Relaxed surfaces of Er2TeSe2 (Immm)

Miller indices refer to the conventional cell with roughly a = 4.2 Å, b = 5.6 Å, c = 13.4 Å. A slab's termination, or an adsorbate's site, needn't be the most stable one. Unless it was free, the lattice is the bulk crystal's, which may come from another functional.

A (011) slab (6 Er, 6 Se and 3 Te atoms), relaxed in r2SCAN+rVV10:
15
Lattice="4.1661 0 0 2.0831 7.1297 0 0 0 28.7133" pbc="T T F"
Se 2.083 5.608 7.677
Er 4.166 4.106 8.605
Te 2.083 1.921 9.007
Er 2.083 7.113 10.014
Se 4.166 5.419 10.942
Se 4.166 0.938 12.714
Er 4.166 6.374 13.567
Te 2.083 4.345 14.357
Er 4.166 2.317 15.146
Se 2.083 0.623 15.999
Se 4.166 3.271 17.771
Er 2.083 1.578 18.7
Te 2.083 6.769 19.707
Er 4.166 4.584 20.109
Se 2.083 3.083 21.037

A (010) slab (12 Er, 12 Se and 6 Te atoms), relaxed in r2SCAN+rVV10:
30
Lattice="4.1661 0 0 0 13.1282 0 0 0 29.195" pbc="T T F"
Te 2.083 0 7.126
Se 2.083 3.933 7.587
Se 2.083 9.195 7.587
Er 0 2.172 7.797
Er 0 10.957 7.797
Er 2.083 4.367 10.328
Er 2.083 8.761 10.328
Te 0 6.564 10.423
Se 0 2.422 10.467
Se 0 10.706 10.467
Se 2.083 4.062 13.164
Se 2.083 9.067 13.164
Te 2.083 0 13.281
Er 0 2.178 13.263
Er 0 10.95 13.263
Er 2.083 4.386 15.932
Te 0 6.564 15.914
Er 2.083 8.743 15.932
Se 0 2.503 16.031
Se 0 10.626 16.031
Se 2.083 4.142 18.728
Se 2.083 8.987 18.728
Te 2.083 0 18.772
Er 0 2.197 18.867
Er 0 10.931 18.867
Er 2.083 4.393 21.398
Er 2.083 8.736 21.398
Se 0 2.631 21.608
Se 0 10.497 21.608
Te 0 6.564 22.069
